Relaxed structures from a DFT study of SiMeCl3 adsorbed on amorphous Al2O3 with 7.2 OH per nm²

They can include metastable forms and reference structures, such as a clean host or a free molecule. Learned potentials proposed many of the starting structures, and made any amorphous part.

A slab (Al36CCl3H17O61Si), relaxed in r2SCAN+rVV10 with the first 52 atoms held:
119
Lattice="10.3634 0 0 -0.0736 10.699 0 0 0 33" pbc="T T F"
H 0.559 4.656 5
H 9.607 0.713 5.199
H 5.632 10.403 5.731
O 0.467 5.129 5.829
O 9.748 10.666 5.761
H 9.216 6.821 6.071
O 5.081 10.394 6.52
H 5.85 3.325 6.611
H 1.074 0.032 6.696
O 8.667 6.339 6.703
O 9.895 2.857 6.856
O 7.309 9.059 6.923
O 7.394 1.112 7.008
O 5.21 2.731 7.013
O 2.407 3.369 7.13
Al 9.449 4.684 7.081
Al 1.776 5.05 7.104
O 2.843 6.349 7.106
Al 8.641 10.293 7.097
O 1.708 0.529 7.281
Al 1.059 2.227 7.485
Al 5.694 1.061 7.626
O 7.882 4.029 7.639
O 9.609 8.793 7.656
Al 5.698 9.097 7.78
Al 8.473 2.212 7.85
Al 8.071 7.673 7.858
O 3.776 9.044 8.201
Al 3.864 3.176 8.336
O 0.419 4.942 8.326
O 9.387 0.712 8.424
Al 3.141 7.388 8.432
O 4.031 1.361 8.509
O 6.329 7.542 8.528
Al 2.936 10.63 8.5
O 5.972 10.427 8.972
Al 6.879 4.149 9.114
O 0.801 2.328 9.245
O 5.134 4.168 9.174
Al 10.305 8.272 9.16
O 1.593 7.613 9.329
O 9.011 7.104 9.36
O 7.605 2.534 9.503
O 2.728 4.054 9.619
Al 0.226 0.58 9.739
O 4.096 6.629 9.674
Al 0.954 4.024 9.782
O 1.936 10.629 9.955
O 7.274 5.504 10.122
Al 5.875 6.843 10.183
O 9.971 9.604 10.252
Al 4.009 4.947 10.604
Al 5.877 10.121 10.641
Al 8.894 5.933 10.703
O 10.061 4.549 10.952
Al 8.013 1.805 11.086
Al 1.993 7.276 11.081
O 9.733 1.305 11.214
O 6.362 8.452 11.195
O 4.382 10.553 11.503
O 6.884 0.544 11.575
O 2.476 5.654 11.572
O 5.236 5.967 11.616
O 0.279 7.428 11.67
Al 2.547 10.391 11.688
O 4.513 3.579 11.777
Al 10.1 9.131 11.9
O 2.748 8.534 12.063
O 7.632 3.09 12.206
O 2.292 1.438 12.294
O 8.616 5.926 12.507
O 0.89 10.229 12.53
Al 0.39 1.213 12.726
Al 3.522 2.532 12.77
Al 6.017 3.345 12.792
Al 9.69 4.351 12.814
Al 7.071 8.521 12.872
Al 5.356 0.226 13.049
O 8.819 8.612 12.953
Al 2.249 5.417 13.315
Al 5.135 6.157 13.319
O 0.158 2.869 13.377
O 5.078 1.912 13.488
O 0.541 5.509 13.543
Al 9.954 7.047 13.467
O 2.611 3.73 13.724
O 6.491 7.157 13.794
O 6.629 10.001 13.796
H 1.704 3.349 13.894
O 6.037 4.727 13.914
O 3.5 6.566 13.867
Al 2.857 8.346 13.943
O 3.886 10.002 13.907
O 9.445 0.808 13.997
Al 7.638 5.652 14.093
O 0.995 8.036 14.182
O 8.623 4.167 14.36
Al 9.159 2.496 14.669
Al 8.044 10.607 14.728
O 8.851 6.753 14.939
H 3.878 10.082 14.88
H 0.876 8.302 15.104
H 8.558 7.602 15.348
O 7.67 1.582 15.36
O 3.054 8.59 15.684
O 8.349 9.304 15.823
H 6.995 1.883 15.969
H 10.294 3.966 16.047
Cl 2.63 1.579 16.054
O 10.137 3.006 16.192
H 3.015 7.855 16.295
H 8.926 9.511 16.564
Cl 1.897 4.64 16.724
Si 1.101 2.457 17.157
Cl 10.358 0.565 17.429
C 1.331 2.748 18.973
H 2.223 3.342 19.158
H 0.47 3.319 19.33
H 1.366 1.805 19.513

A slab (Al36CCl3H17O61Si), relaxed in r2SCAN+rVV10 with the first 52 atoms held:
119
Lattice="10.3634 0 0 -0.0736 10.699 0 0 0 33" pbc="T T F"
H 0.559 4.656 5
H 9.607 0.713 5.199
H 5.632 10.403 5.731
O 0.467 5.129 5.829
O 9.748 10.666 5.761
H 9.216 6.821 6.071
O 5.081 10.394 6.52
H 5.85 3.325 6.611
H 1.074 0.032 6.696
O 8.667 6.339 6.703
O 9.895 2.857 6.856
O 7.309 9.059 6.923
O 7.394 1.112 7.008
O 5.21 2.731 7.013
O 2.407 3.369 7.13
Al 9.449 4.684 7.081
Al 1.776 5.05 7.104
O 2.843 6.349 7.106
Al 8.641 10.293 7.097
O 1.708 0.529 7.281
Al 1.059 2.227 7.485
Al 5.694 1.061 7.626
O 7.882 4.029 7.639
O 9.609 8.793 7.656
Al 5.698 9.097 7.78
Al 8.473 2.212 7.85
Al 8.071 7.673 7.858
O 3.776 9.044 8.201
Al 3.864 3.176 8.336
O 0.419 4.942 8.326
O 9.387 0.712 8.424
Al 3.141 7.388 8.432
O 4.031 1.361 8.509
O 6.329 7.542 8.528
Al 2.936 10.63 8.5
O 5.972 10.427 8.972
Al 6.879 4.149 9.114
O 0.801 2.328 9.245
O 5.134 4.168 9.174
Al 10.305 8.272 9.16
O 1.593 7.613 9.329
O 9.011 7.104 9.36
O 7.605 2.534 9.503
O 2.728 4.054 9.619
Al 0.226 0.58 9.739
O 4.096 6.629 9.674
Al 0.954 4.024 9.782
O 1.936 10.629 9.955
O 7.274 5.504 10.122
Al 5.875 6.843 10.183
O 9.971 9.604 10.252
Al 4.009 4.947 10.604
Al 5.884 10.112 10.639
Al 8.888 5.927 10.702
O 10.066 4.555 10.954
Al 8.013 1.816 11.092
Al 2 7.268 11.076
O 9.742 1.316 11.227
O 6.382 8.449 11.197
O 4.387 10.534 11.508
O 6.879 0.551 11.571
O 2.495 5.66 11.579
O 5.233 5.978 11.622
O 0.302 7.444 11.683
Al 2.55 10.42 11.674
O 4.518 3.567 11.771
Al 10.105 9.136 11.893
O 2.746 8.55 12.039
O 7.618 3.118 12.172
O 2.325 1.422 12.344
O 8.633 5.937 12.506
O 0.886 10.231 12.543
Al 0.394 1.212 12.745
Al 6.013 3.335 12.789
Al 9.705 4.379 12.823
Al 3.504 2.59 12.85
Al 7.092 8.514 12.881
Al 5.389 0.234 13.022
O 8.843 8.616 12.957
O 0.335 2.934 13.316
Al 2.286 5.358 13.323
Al 5.151 6.146 13.326
O 5.077 1.896 13.496
O 0.572 5.535 13.54
Al 9.993 7.064 13.469
H 1.252 3.256 13.672
O 2.67 3.759 13.814
O 6.505 7.152 13.804
O 6.654 10.004 13.778
O 6.059 4.723 13.917
O 3.51 6.601 13.89
Al 2.882 8.34 13.86
O 9.414 0.955 13.99
O 3.971 9.833 13.951
Al 7.664 5.643 14.094
O 1.077 8.058 14.236
O 8.658 4.144 14.321
Al 8.044 10.666 14.705
Al 9.121 2.543 14.927
O 8.879 6.761 14.926
H 4.218 10.014 14.889
H 0.851 8.226 15.177
H 8.587 7.603 15.343
O 7.571 1.57 15.381
O 8.461 9.389 15.783
O 3.15 8.306 15.907
H 6.888 1.744 16.031
H 2.734 7.468 16.164
Cl 1.856 0.399 16.282
O 10.078 2.773 16.317
H 9.187 9.448 16.412
Cl 4.803 10.394 16.777
H 0.006 2.071 16.895
Si 2.768 9.479 17.116
Cl 0.756 8.289 17.325
C 3.046 9.27 18.937
H 3.332 8.229 19.112
H 3.839 9.917 19.302
H 2.119 9.444 19.479

A slab (Al36CCl3H17O61Si), relaxed in r2SCAN+rVV10 with the first 52 atoms held:
119
Lattice="10.3634 0 0 -0.0736 10.699 0 0 0 33" pbc="T T F"
H 0.559 4.656 5
H 9.607 0.713 5.199
H 5.632 10.403 5.731
O 0.467 5.129 5.829
O 9.748 10.666 5.761
H 9.216 6.821 6.071
O 5.081 10.394 6.52
H 5.85 3.325 6.611
H 1.074 0.032 6.696
O 8.667 6.339 6.703
O 9.895 2.857 6.856
O 7.309 9.059 6.923
O 7.394 1.112 7.008
O 5.21 2.731 7.013
O 2.407 3.369 7.13
Al 9.449 4.684 7.081
Al 1.776 5.05 7.104
O 2.843 6.349 7.106
Al 8.641 10.293 7.097
O 1.708 0.529 7.281
Al 1.059 2.227 7.485
Al 5.694 1.061 7.626
O 7.882 4.029 7.639
O 9.609 8.793 7.656
Al 5.698 9.097 7.78
Al 8.473 2.212 7.85
Al 8.071 7.673 7.858
O 3.776 9.044 8.201
Al 3.864 3.176 8.336
O 0.419 4.942 8.326
O 9.387 0.712 8.424
Al 3.141 7.388 8.432
O 4.031 1.361 8.509
O 6.329 7.542 8.528
Al 2.936 10.63 8.5
O 5.972 10.427 8.972
Al 6.879 4.149 9.114
O 0.801 2.328 9.245
O 5.134 4.168 9.174
Al 10.305 8.272 9.16
O 1.593 7.613 9.329
O 9.011 7.104 9.36
O 7.605 2.534 9.503
O 2.728 4.054 9.619
Al 0.226 0.58 9.739
O 4.096 6.629 9.674
Al 0.954 4.024 9.782
O 1.936 10.629 9.955
O 7.274 5.504 10.122
Al 5.875 6.843 10.183
O 9.971 9.604 10.252
Al 4.009 4.947 10.604
Al 5.883 10.121 10.643
Al 8.892 5.935 10.699
O 10.053 4.546 10.949
Al 8.016 1.815 11.087
Al 1.989 7.264 11.083
O 9.743 1.32 11.223
O 6.374 8.45 11.193
O 4.385 10.531 11.51
O 6.885 0.555 11.571
O 2.477 5.647 11.568
O 5.234 5.972 11.618
O 0.268 7.419 11.658
Al 2.549 10.389 11.682
O 4.522 3.565 11.768
Al 10.096 9.12 11.896
O 2.732 8.531 12.064
O 7.639 3.116 12.186
O 2.317 1.411 12.343
O 8.611 5.931 12.507
O 0.879 10.22 12.532
Al 0.401 1.199 12.728
Al 3.499 2.585 12.826
Al 6.017 3.325 12.789
Al 9.671 4.361 12.804
Al 7.07 8.507 12.874
Al 5.357 0.221 13.05
O 8.821 8.611 12.962
O 0.301 2.917 13.329
Al 2.266 5.348 13.312
Al 5.132 6.138 13.322
O 5.069 1.899 13.498
O 0.547 5.509 13.53
Al 9.959 7.038 13.457
H 1.243 3.25 13.653
O 2.623 3.73 13.791
O 6.488 7.147 13.805
O 6.649 9.999 13.779
O 6.05 4.715 13.912
O 3.495 6.555 13.877
Al 2.85 8.316 13.935
O 3.961 9.901 13.932
O 9.446 0.918 13.988
Al 7.641 5.636 14.091
O 0.985 8.039 14.168
O 8.652 4.15 14.336
Al 8.047 10.665 14.68
Al 9.15 2.53 14.87
O 8.856 6.743 14.942
H 4.054 9.913 14.903
H 0.872 8.282 15.097
H 2.773 1.118 15.188
O 7.596 1.586 15.328
H 8.573 7.589 15.346
O 2.969 8.547 15.712
O 8.47 9.412 15.805
H 6.899 1.816 15.947
C 2.48 1.038 16.237
O 10.102 2.612 16.304
H 3.131 7.78 16.26
H 2.191 0.001 16.427
H 1.628 1.703 16.418
H 10.272 3.482 16.666
H 8.85 9.643 16.654
Cl 4.797 3.217 16.786
Cl 5.37 0.006 17.133
Si 3.9 1.446 17.305
Cl 3.377 1.551 19.269

A slab (Al36CCl3H17O61Si), relaxed in r2SCAN+rVV10 with the first 52 atoms held:
119
Lattice="10.3634 0 0 -0.0736 10.699 0 0 0 33" pbc="T T F"
H 0.559 4.656 5
H 9.607 0.713 5.199
H 5.632 10.403 5.731
O 0.467 5.129 5.829
O 9.748 10.666 5.761
H 9.216 6.821 6.071
O 5.081 10.394 6.52
H 5.85 3.325 6.611
H 1.074 0.032 6.696
O 8.667 6.339 6.703
O 9.895 2.857 6.856
O 7.309 9.059 6.923
O 7.394 1.112 7.008
O 5.21 2.731 7.013
O 2.407 3.369 7.13
Al 9.449 4.684 7.081
Al 1.776 5.05 7.104
O 2.843 6.349 7.106
Al 8.641 10.293 7.097
O 1.708 0.529 7.281
Al 1.059 2.227 7.485
Al 5.694 1.061 7.626
O 7.882 4.029 7.639
O 9.609 8.793 7.656
Al 5.698 9.097 7.78
Al 8.473 2.212 7.85
Al 8.071 7.673 7.858
O 3.776 9.044 8.201
Al 3.864 3.176 8.336
O 0.419 4.942 8.326
O 9.387 0.712 8.424
Al 3.141 7.388 8.432
O 4.031 1.361 8.509
O 6.329 7.542 8.528
Al 2.936 10.63 8.5
O 5.972 10.427 8.972
Al 6.879 4.149 9.114
O 0.801 2.328 9.245
O 5.134 4.168 9.174
Al 10.305 8.272 9.16
O 1.593 7.613 9.329
O 9.011 7.104 9.36
O 7.605 2.534 9.503
O 2.728 4.054 9.619
Al 0.226 0.58 9.739
O 4.096 6.629 9.674
Al 0.954 4.024 9.782
O 1.936 10.629 9.955
O 7.274 5.504 10.122
Al 5.875 6.843 10.183
O 9.971 9.604 10.252
Al 4.009 4.947 10.604
Al 8.884 5.933 10.706
Al 5.935 10.135 10.665
O 10.073 4.566 10.97
Al 8.062 1.804 11.078
Al 1.972 7.258 11.068
O 9.806 1.358 11.214
O 6.355 8.422 11.188
O 7.118 0.421 11.502
O 2.475 5.651 11.574
O 5.226 5.959 11.612
O 4.427 10.525 11.575
O 0.279 7.454 11.698
Al 2.546 10.406 11.684
O 4.509 3.558 11.782
Al 10.062 9.147 11.892
O 2.759 8.521 12.019
O 7.592 3.078 12.175
O 2.309 1.422 12.334
O 8.625 5.949 12.515
O 0.877 10.211 12.538
Al 0.397 1.202 12.749
Al 3.473 2.598 12.84
Al 5.999 3.291 12.805
Al 9.711 4.4 12.835
Al 7.047 8.522 12.856
O 8.802 8.641 12.978
Al 5.145 0.161 13.218
Al 2.266 5.341 13.308
Al 5.14 6.121 13.305
O 0.315 2.93 13.361
O 5.016 1.878 13.526
Al 9.968 7.089 13.506
O 0.567 5.567 13.565
H 1.226 3.245 13.726
O 2.653 3.758 13.826
O 6.471 7.152 13.795
Al 2.801 8.325 13.834
O 6.506 9.976 13.79
O 9.327 0.958 13.887
O 6.042 4.708 13.916
O 3.489 6.585 13.874
O 3.611 9.989 13.983
Al 7.642 5.639 14.088
O 8.651 4.157 14.318
O 1.038 8.088 14.28
Al 8.03 0.004 14.618
H 3.083 10.451 14.705
Al 9.115 2.528 14.866
O 8.834 6.77 14.945
H 0.812 8.858 14.852
O 7.495 1.619 15.285
H 8.536 7.609 15.355
Cl 1.546 0.007 15.834
H 3.541 7.148 15.775
O 3.369 8.102 15.848
O 8.426 9.481 15.757
H 6.972 1.785 16.07
O 10.007 2.623 16.316
H 9.194 9.699 16.294
H 0.311 1.954 16.492
Cl 4.953 10.47 16.92
Si 3.984 8.715 17.281
Cl 5.392 7.309 17.786
H 2.017 9.65 18.335
C 2.735 8.875 18.605
H 2.21 7.926 18.734
H 3.221 9.136 19.546

A slab (Al36CCl3H17O61Si), relaxed in r2SCAN+rVV10 with the first 52 atoms held:
119
Lattice="10.3634 0 0 -0.0736 10.699 0 0 0 33" pbc="T T F"
H 0.559 4.656 5
H 9.607 0.713 5.199
H 5.632 10.403 5.731
O 0.467 5.129 5.829
O 9.748 10.666 5.761
H 9.216 6.821 6.071
O 5.081 10.394 6.52
H 5.85 3.325 6.611
H 1.074 0.032 6.696
O 8.667 6.339 6.703
O 9.895 2.857 6.856
O 7.309 9.059 6.923
O 7.394 1.112 7.008
O 5.21 2.731 7.013
O 2.407 3.369 7.13
Al 9.449 4.684 7.081
Al 1.776 5.05 7.104
O 2.843 6.349 7.106
Al 8.641 10.293 7.097
O 1.708 0.529 7.281
Al 1.059 2.227 7.485
Al 5.694 1.061 7.626
O 7.882 4.029 7.639
O 9.609 8.793 7.656
Al 5.698 9.097 7.78
Al 8.473 2.212 7.85
Al 8.071 7.673 7.858
O 3.776 9.044 8.201
Al 3.864 3.176 8.336
O 0.419 4.942 8.326
O 9.387 0.712 8.424
Al 3.141 7.388 8.432
O 4.031 1.361 8.509
O 6.329 7.542 8.528
Al 2.936 10.63 8.5
O 5.972 10.427 8.972
Al 6.879 4.149 9.114
O 0.801 2.328 9.245
O 5.134 4.168 9.174
Al 10.305 8.272 9.16
O 1.593 7.613 9.329
O 9.011 7.104 9.36
O 7.605 2.534 9.503
O 2.728 4.054 9.619
Al 0.226 0.58 9.739
O 4.096 6.629 9.674
Al 0.954 4.024 9.782
O 1.936 10.629 9.955
O 7.274 5.504 10.122
Al 5.875 6.843 10.183
O 9.971 9.604 10.252
Al 4.009 4.947 10.604
Al 5.907 10.124 10.637
Al 8.888 5.934 10.697
O 10.083 4.591 10.963
Al 8.025 1.805 11.088
Al 1.993 7.286 11.088
O 9.739 1.302 11.198
O 6.372 8.435 11.169
O 4.398 10.549 11.462
O 6.945 0.51 11.565
O 2.465 5.645 11.579
O 5.234 5.971 11.618
O 0.292 7.481 11.72
Al 2.561 10.416 11.719
O 4.488 3.593 11.782
Al 10.088 9.188 11.913
O 2.768 8.527 12.065
O 2.261 1.518 12.218
O 7.605 3.059 12.239
O 8.645 5.971 12.509
O 0.903 10.261 12.538
Al 0.406 1.254 12.711
Al 3.483 2.565 12.789
Al 5.989 3.336 12.8
Al 9.75 4.422 12.839
Al 7.05 8.516 12.835
Al 5.246 0.227 13.047
O 8.801 8.68 12.993
O 0.067 2.886 13.31
Al 2.272 5.418 13.316
Al 5.125 6.154 13.32
O 5.035 1.912 13.473
Al 9.982 7.101 13.479
O 0.58 5.565 13.602
O 6.494 7.157 13.786
O 6.488 9.953 13.752
O 3.605 10.185 13.784
O 9.386 0.783 13.928
O 2.82 3.829 13.88
O 6.038 4.731 13.914
O 3.497 6.59 13.87
Al 2.856 8.392 13.943
Al 7.636 5.67 14.071
O 1.001 8.103 14.238
O 8.642 4.236 14.377
Al 9.042 2.507 14.495
H 2.421 3.333 14.647
H 3.32 10.625 14.613
Al 7.922 10.661 14.592
O 8.854 6.8 14.944
O 7.485 1.649 15.079
H 0.844 8.454 15.124
H 8.522 7.637 15.308
O 3.232 8.602 15.648
Cl 2.27 1.585 15.677
H 6.798 1.897 15.702
O 8.142 9.546 15.917
H 0.516 2.132 16.082
O 9.944 2.534 16.145
H 3.12 7.859 16.24
H 10.05 3.428 16.489
H 5.735 7.625 16.453
H 7.158 6.864 17.228
C 6.433 7.678 17.293
Si 7.272 9.317 17.253
Cl 5.878 0.073 17.379
H 5.87 7.562 18.219
Cl 8.492 9.529 18.884

A slab (Al36H14O61), relaxed in r2SCAN+rVV10 with the first 52 atoms held:
111
Lattice="10.3634 0 0 -0.0736 10.699 0 0 0 29" pbc="T T F"
H 0.559 4.656 5
H 9.607 0.713 5.199
H 5.632 10.403 5.731
O 0.467 5.129 5.829
O 9.748 10.666 5.761
H 9.216 6.821 6.071
O 5.081 10.394 6.52
H 5.85 3.325 6.611
H 1.074 0.032 6.696
O 8.667 6.339 6.703
O 9.895 2.857 6.856
O 7.309 9.059 6.923
O 7.394 1.112 7.008
O 5.21 2.731 7.013
O 2.407 3.369 7.13
Al 9.449 4.684 7.081
Al 1.776 5.05 7.104
O 2.843 6.349 7.106
Al 8.641 10.293 7.097
O 1.708 0.529 7.281
Al 1.059 2.227 7.485
Al 5.694 1.061 7.626
O 7.882 4.029 7.639
O 9.609 8.793 7.656
Al 8.473 2.212 7.85
Al 5.698 9.097 7.78
Al 8.071 7.673 7.858
O 3.776 9.044 8.201
Al 3.864 3.176 8.336
O 0.419 4.942 8.326
O 9.387 0.712 8.424
Al 3.141 7.388 8.432
O 4.031 1.361 8.509
O 6.329 7.542 8.528
Al 2.936 10.63 8.5
O 5.972 10.427 8.972
Al 6.879 4.149 9.114
O 0.801 2.328 9.245
O 5.134 4.168 9.174
Al 10.305 8.272 9.16
O 1.593 7.613 9.329
O 9.011 7.104 9.36
O 7.605 2.534 9.503
O 2.728 4.054 9.619
Al 0.226 0.58 9.739
O 4.096 6.629 9.674
Al 0.954 4.024 9.782
O 1.936 10.629 9.955
O 7.274 5.504 10.122
Al 5.875 6.843 10.183
O 9.971 9.604 10.252
Al 4.009 4.947 10.604
Al 5.851 10.095 10.632
Al 8.898 5.96 10.718
O 10.084 4.59 10.962
Al 7.997 1.764 11.089
Al 1.965 7.278 11.093
O 9.718 1.313 11.166
O 6.349 8.435 11.177
O 4.36 10.549 11.491
O 6.848 0.524 11.562
O 2.477 5.648 11.567
O 5.231 5.951 11.614
O 0.269 7.441 11.689
Al 2.535 10.387 11.688
O 4.513 3.581 11.81
Al 10.095 9.132 11.903
O 2.745 8.523 12.078
O 2.275 1.463 12.281
O 7.642 2.89 12.414
O 8.615 5.955 12.498
O 0.887 10.25 12.507
Al 0.376 1.236 12.663
Al 3.499 2.542 12.784
Al 9.762 4.491 12.849
Al 6.003 3.338 12.855
Al 7.055 8.504 12.859
Al 5.333 0.222 13.032
O 8.793 8.697 12.956
O 0.116 2.91 13.27
Al 2.273 5.419 13.298
Al 5.142 6.143 13.318
O 5.034 1.905 13.529
O 0.596 5.595 13.604
Al 9.916 7.122 13.628
O 9.365 0.81 13.821
H 1.623 3.353 13.84
O 2.564 3.714 13.791
O 6.449 7.172 13.783
O 6.565 9.964 13.774
O 6.049 4.731 13.945
O 3.501 6.555 13.889
O 3.821 10.053 13.891
Al 2.852 8.358 13.956
Al 7.684 5.76 14.17
O 0.995 8.137 14.229
Al 8.874 2.491 14.27
O 8.642 4.231 14.354
Al 8.052 10.541 14.621
H 3.849 10.121 14.863
O 8.818 6.838 14.958
H 0.793 8.538 15.085
O 7.538 1.538 15.177
H 6.677 1.81 15.494
O 3.137 8.621 15.689
H 8.57 8.572 15.752
O 8.576 9.54 15.888
O 9.927 2.615 15.978
H 9.804 3.542 16.232
H 3.058 7.909 16.321
H 9.631 2.057 16.706
